Relaxed structures from a DFT study of CCHCHCCCO adsorbed on Rh(211)

They can include metastable forms and reference structures, such as a clean host or a free molecule. Learned potentials proposed many of the starting structures, and made any amorphous part.

A slab (C6H2ORh72), relaxed in rev-vdW-DF2 with the first 36 atoms held:
81
Lattice="10.4379 0 0 -2.0876 10.227 0 0 0 25" pbc="T T F"
Rh 9.394 0.852 6
Rh 7.307 2.557 6
Rh 5.219 4.261 6
Rh 3.131 5.966 6
Rh 1.044 7.67 6
Rh -1.044 9.375 6
Rh 3.479 0 6.778
Rh 1.392 1.704 6.778
Rh -0.696 3.409 6.778
Rh 7.654 5.114 6.778
Rh 5.567 6.818 6.778
Rh 3.479 8.523 6.778
Rh 5.915 0.852 7.556
Rh 3.827 2.557 7.556
Rh 1.74 4.261 7.556
Rh -0.348 5.966 7.556
Rh 8.002 7.67 7.556
Rh 5.915 9.375 7.556
Rh 0 0 8.334
Rh 8.35 1.704 8.334
Rh 6.263 3.409 8.334
Rh 4.175 5.114 8.334
Rh 2.088 6.818 8.334
Rh 0 8.523 8.334
Rh 2.436 0.852 9.112
Rh 0.348 2.557 9.112
Rh 8.698 4.261 9.112
Rh 6.611 5.966 9.112
Rh 4.523 7.67 9.112
Rh 2.436 9.375 9.112
Rh 6.959 0 9.89
Rh 4.871 1.704 9.89
Rh 2.783 3.409 9.89
Rh 0.696 5.114 9.89
Rh -1.392 6.818 9.89
Rh 6.959 8.523 9.89
Rh 3.119 5.953 10.647
Rh 1.049 7.654 10.631
Rh -1.055 9.364 10.635
Rh 9.387 0.839 10.659
Rh 7.3 2.553 10.65
Rh 5.207 4.251 10.654
Rh 1.385 1.671 11.423
Rh 9.726 3.396 11.399
Rh 7.633 5.098 11.396
Rh 5.533 6.8 11.408
Rh 3.453 8.511 11.438
Rh 1.391 10.207 11.407
Rh 5.92 0.85 12.188
Rh 3.819 2.544 12.19
Rh 1.735 4.258 12.173
Rh -0.355 5.964 12.171
Rh 7.976 7.668 12.18
Rh 5.899 9.365 12.182
Rh -0.042 8.501 12.946
Rh 10.413 0.025 13.022
Rh 8.338 1.709 13.03
Rh 6.271 3.414 13.019
Rh 4.177 5.112 13.033
Rh 2.084 6.8 13.029
Rh 0.32 2.575 13.7
Rh 8.679 4.264 13.705
Rh 6.605 5.96 13.703
Rh 4.494 7.628 13.698
Rh 2.414 0.919 13.835
Rh 2.348 9.306 13.873
Rh 2.716 3.465 14.428
Rh 0.65 5.09 14.416
Rh 4.86 1.842 14.502
Rh 9.047 6.79 14.467
Rh 6.98 8.514 14.475
Rh 4.934 10.197 14.502
C -0.488 8.984 14.821
C 0.729 9.609 15.202
C 5.318 0.079 15.378
C -1.742 8.78 15.552
C 3.121 0.263 16.282
C 4.485 0.636 16.404
O 8.462 8.939 16.748
H 2.356 0.551 17.01
H 4.877 1.164 17.277

A slab (C6H2ORh72), relaxed in rev-vdW-DF2 with the first 36 atoms held:
81
Lattice="10.4379 0 0 -2.0876 10.227 0 0 0 25" pbc="T T F"
Rh 9.394 0.852 6
Rh 7.307 2.557 6
Rh 5.219 4.261 6
Rh 3.131 5.966 6
Rh 1.044 7.67 6
Rh -1.044 9.375 6
Rh 3.479 0 6.778
Rh 1.392 1.704 6.778
Rh -0.696 3.409 6.778
Rh 7.654 5.114 6.778
Rh 5.567 6.818 6.778
Rh 3.479 8.523 6.778
Rh 5.915 0.852 7.556
Rh 3.827 2.557 7.556
Rh 1.74 4.261 7.556
Rh -0.348 5.966 7.556
Rh 8.002 7.67 7.556
Rh 5.915 9.375 7.556
Rh 0 0 8.334
Rh 8.35 1.704 8.334
Rh 6.263 3.409 8.334
Rh 4.175 5.114 8.334
Rh 2.088 6.818 8.334
Rh 0 8.523 8.334
Rh 2.436 0.852 9.112
Rh 0.348 2.557 9.112
Rh 8.698 4.261 9.112
Rh 6.611 5.966 9.112
Rh 4.523 7.67 9.112
Rh 2.436 9.375 9.112
Rh 6.959 0 9.89
Rh 4.871 1.704 9.89
Rh 2.783 3.409 9.89
Rh 0.696 5.114 9.89
Rh -1.392 6.818 9.89
Rh 6.959 8.523 9.89
Rh 9.396 0.855 10.629
Rh 7.293 2.543 10.646
Rh 5.201 4.25 10.65
Rh 3.126 5.952 10.639
Rh 1.021 7.674 10.613
Rh -1.053 9.369 10.639
Rh 1.38 1.685 11.406
Rh 9.709 3.399 11.427
Rh 7.629 5.092 11.414
Rh 5.547 6.788 11.442
Rh 3.47 8.504 11.399
Rh 1.375 10.203 11.401
Rh 5.919 0.841 12.182
Rh 3.827 2.553 12.181
Rh 1.728 4.24 12.177
Rh -0.342 5.949 12.183
Rh 8.001 7.659 12.174
Rh 5.93 9.371 12.165
Rh 8.348 1.68 12.992
Rh 6.271 3.406 13.032
Rh 2.041 6.835 12.966
Rh 0.008 8.52 13.008
Rh 8.346 10.207 13.022
Rh 4.16 5.138 13.235
Rh 2.429 0.797 13.7
Rh 0.304 2.503 13.684
Rh 2.421 9.398 13.713
Rh 8.798 4.252 13.777
Rh 4.518 7.705 13.835
Rh 6.696 5.94 13.885
Rh -1.341 6.838 14.422
Rh 6.934 8.487 14.418
Rh 4.858 10.197 14.421
Rh 4.9 1.665 14.473
Rh 2.642 3.211 14.516
Rh 0.783 5.113 14.484
C 3.163 6.428 14.503
C 5.566 3.556 15.026
C 4.328 4.238 15.068
C 6.828 4.284 15.137
O 7.893 3.951 15.72
C 2.593 5.798 15.68
C 3.355 4.616 16.044
H 2.102 6.404 16.451
H 3.356 4.213 17.061

A slab (C6H2ORh72), relaxed in rev-vdW-DF2 with the first 36 atoms held:
81
Lattice="10.4379 0 0 -2.0876 10.227 0 0 0 25" pbc="T T F"
Rh 9.394 0.852 6
Rh 7.307 2.557 6
Rh 5.219 4.261 6
Rh 3.131 5.966 6
Rh 1.044 7.67 6
Rh -1.044 9.375 6
Rh 3.479 0 6.778
Rh 1.392 1.704 6.778
Rh -0.696 3.409 6.778
Rh 7.654 5.114 6.778
Rh 5.567 6.818 6.778
Rh 3.479 8.523 6.778
Rh 5.915 0.852 7.556
Rh 3.827 2.557 7.556
Rh 1.74 4.261 7.556
Rh -0.348 5.966 7.556
Rh 8.002 7.67 7.556
Rh 5.915 9.375 7.556
Rh 0 0 8.334
Rh 8.35 1.704 8.334
Rh 6.263 3.409 8.334
Rh 4.175 5.114 8.334
Rh 2.088 6.818 8.334
Rh 0 8.523 8.334
Rh 2.436 0.852 9.112
Rh 0.348 2.557 9.112
Rh 8.698 4.261 9.112
Rh 6.611 5.966 9.112
Rh 4.523 7.67 9.112
Rh 2.436 9.375 9.112
Rh 6.959 0 9.89
Rh 4.871 1.704 9.89
Rh 2.783 3.409 9.89
Rh 0.696 5.114 9.89
Rh -1.392 6.818 9.89
Rh 6.959 8.523 9.89
Rh 9.387 0.84 10.634
Rh 7.29 2.559 10.631
Rh 5.209 4.247 10.646
Rh 3.124 5.953 10.653
Rh 1.042 7.664 10.65
Rh -1.055 9.365 10.66
Rh 1.36 1.693 11.425
Rh 9.723 3.404 11.407
Rh 7.648 5.085 11.438
Rh 5.556 6.782 11.408
Rh 3.47 8.499 11.396
Rh 1.382 10.209 11.399
Rh 5.914 0.845 12.17
Rh 3.825 2.552 12.173
Rh 1.729 4.251 12.189
Rh -0.351 5.971 12.188
Rh 7.997 7.653 12.183
Rh 5.919 9.348 12.18
Rh 8.338 1.658 12.943
Rh 6.245 3.402 13.028
Rh 4.174 5.115 13.034
Rh 2.092 6.829 13.017
Rh 0.006 8.511 13.032
Rh -2.057 10.208 13.023
Rh 2.459 0.828 13.701
Rh 6.576 5.929 13.698
Rh 4.519 7.664 13.703
Rh 2.444 9.357 13.705
Rh 0.418 2.55 13.842
Rh 8.647 4.16 13.873
Rh 4.858 1.656 14.417
Rh 2.853 3.354 14.428
Rh 0.837 5.133 14.498
Rh 9.005 6.868 14.503
Rh 6.947 8.54 14.474
Rh 4.845 10.226 14.467
C 8.88 1.309 14.825
C 9.257 2.628 15.197
C -0.979 5.218 15.377
C 8.964 0.042 15.557
C -0.352 3.094 16.26
C -0.251 4.507 16.388
O 7.087 10.076 16.75
H 0.083 2.399 16.985
H 0.197 4.988 17.26

A slab (C6H2ORh72), relaxed in rev-vdW-DF2 with the first 36 atoms held:
81
Lattice="10.4379 0 0 -2.0876 10.227 0 0 0 25" pbc="T T F"
Rh 9.394 0.852 6
Rh 7.307 2.557 6
Rh 5.219 4.261 6
Rh 3.131 5.966 6
Rh 1.044 7.67 6
Rh -1.044 9.375 6
Rh 3.479 0 6.778
Rh 1.392 1.704 6.778
Rh -0.696 3.409 6.778
Rh 7.654 5.114 6.778
Rh 5.567 6.818 6.778
Rh 3.479 8.523 6.778
Rh 5.915 0.852 7.556
Rh 3.827 2.557 7.556
Rh 1.74 4.261 7.556
Rh -0.348 5.966 7.556
Rh 8.002 7.67 7.556
Rh 5.915 9.375 7.556
Rh 0 0 8.334
Rh 8.35 1.704 8.334
Rh 6.263 3.409 8.334
Rh 4.175 5.114 8.334
Rh 2.088 6.818 8.334
Rh 0 8.523 8.334
Rh 2.436 0.852 9.112
Rh 0.348 2.557 9.112
Rh 8.698 4.261 9.112
Rh 6.611 5.966 9.112
Rh 4.523 7.67 9.112
Rh 2.436 9.375 9.112
Rh 6.959 0 9.89
Rh 4.871 1.704 9.89
Rh 2.783 3.409 9.89
Rh 0.696 5.114 9.89
Rh -1.392 6.818 9.89
Rh 6.959 8.523 9.89
Rh 9.392 0.854 10.629
Rh 3.125 5.951 10.639
Rh 1.015 7.668 10.616
Rh -1.064 9.36 10.647
Rh 7.291 2.546 10.655
Rh 5.201 4.239 10.662
Rh 1.381 1.684 11.406
Rh 9.725 3.388 11.404
Rh 7.628 5.076 11.415
Rh 5.541 6.791 11.422
Rh 3.469 8.504 11.394
Rh 1.372 10.204 11.403
Rh 5.926 0.841 12.176
Rh 3.83 2.549 12.187
Rh 1.739 4.24 12.184
Rh -0.338 5.954 12.182
Rh 8.001 7.665 12.178
Rh 5.925 9.382 12.167
Rh 8.343 1.708 13.009
Rh 2.036 6.828 12.973
Rh 0.001 8.519 13.009
Rh 8.33 10.224 13.015
Rh 6.296 3.429 13.128
Rh 4.192 5.142 13.233
Rh 2.389 0.796 13.699
Rh 0.313 2.526 13.699
Rh 8.754 4.268 13.726
Rh 6.696 5.997 13.738
Rh 2.399 9.38 13.692
Rh 4.509 7.707 13.828
Rh -1.371 6.804 14.421
Rh 6.939 8.496 14.414
Rh 4.867 10.181 14.418
Rh 4.854 1.555 14.522
Rh 2.676 3.233 14.521
Rh 0.754 5.091 14.483
C 3.162 6.42 14.498
C 5.584 3.475 15.034
C 4.43 4.294 15.056
C 2.636 5.778 15.684
C 5.982 2.461 15.949
C 3.432 4.62 16.036
H 2.119 6.364 16.453
O 6.559 2.163 16.949
H 3.438 4.203 17.049

A slab (C6H2ORh72), relaxed in rev-vdW-DF2 with the first 36 atoms held:
81
Lattice="10.4379 0 0 -2.0876 10.227 0 0 0 25" pbc="T T F"
Rh 9.394 0.852 6
Rh 7.307 2.557 6
Rh 5.219 4.261 6
Rh 3.131 5.966 6
Rh 1.044 7.67 6
Rh -1.044 9.375 6
Rh 3.479 0 6.778
Rh 1.392 1.704 6.778
Rh -0.696 3.409 6.778
Rh 7.654 5.114 6.778
Rh 5.567 6.818 6.778
Rh 3.479 8.523 6.778
Rh 5.915 0.852 7.556
Rh 3.827 2.557 7.556
Rh 1.74 4.261 7.556
Rh -0.348 5.966 7.556
Rh 8.002 7.67 7.556
Rh 5.915 9.375 7.556
Rh 0 0 8.334
Rh 8.35 1.704 8.334
Rh 6.263 3.409 8.334
Rh 4.175 5.114 8.334
Rh 2.088 6.818 8.334
Rh 0 8.523 8.334
Rh 2.436 0.852 9.112
Rh 0.348 2.557 9.112
Rh 8.698 4.261 9.112
Rh 6.611 5.966 9.112
Rh 4.523 7.67 9.112
Rh 2.436 9.375 9.112
Rh 6.959 0 9.89
Rh 4.871 1.704 9.89
Rh 2.783 3.409 9.89
Rh 0.696 5.114 9.89
Rh -1.392 6.818 9.89
Rh 6.959 8.523 9.89
Rh 7.287 2.548 10.635
Rh 5.213 4.257 10.642
Rh 3.125 5.964 10.634
Rh 1.034 7.648 10.642
Rh -1.039 9.353 10.641
Rh 9.396 0.835 10.662
Rh 1.374 1.683 11.42
Rh 9.726 3.387 11.42
Rh 7.635 5.088 11.402
Rh 5.547 6.799 11.399
Rh 3.45 8.505 11.392
Rh 1.376 10.21 11.404
Rh 5.931 0.852 12.188
Rh 3.827 2.558 12.172
Rh 1.738 4.262 12.173
Rh -0.36 5.972 12.191
Rh 8.004 7.665 12.171
Rh 5.894 9.36 12.173
Rh 6.272 3.409 13.024
Rh 4.163 5.106 13.021
Rh 2.056 6.816 13.019
Rh 8.329 1.722 13.06
Rh 0.03 8.519 13.054
Rh 8.351 10.219 13.127
Rh 8.671 4.312 13.725
Rh 6.569 5.913 13.682
Rh 4.434 7.637 13.675
Rh 2.493 9.382 13.711
Rh 2.517 0.922 13.841
Rh 0.313 2.576 13.853
Rh 4.919 1.723 14.427
Rh 2.755 3.433 14.424
Rh 0.647 5.096 14.422
Rh 6.778 8.345 14.444
C 9.534 1.121 14.532
Rh 9 6.818 14.534
Rh 4.892 10.19 14.482
C -0.696 9.279 14.764
C 8.572 8.755 15.34
C 0.246 10.139 15.513
C 9.061 0.454 15.724
C 7.529 9.392 16.129
H 8.528 1.044 16.483
O 0.637 10.189 16.647
H 7.227 8.982 17.096
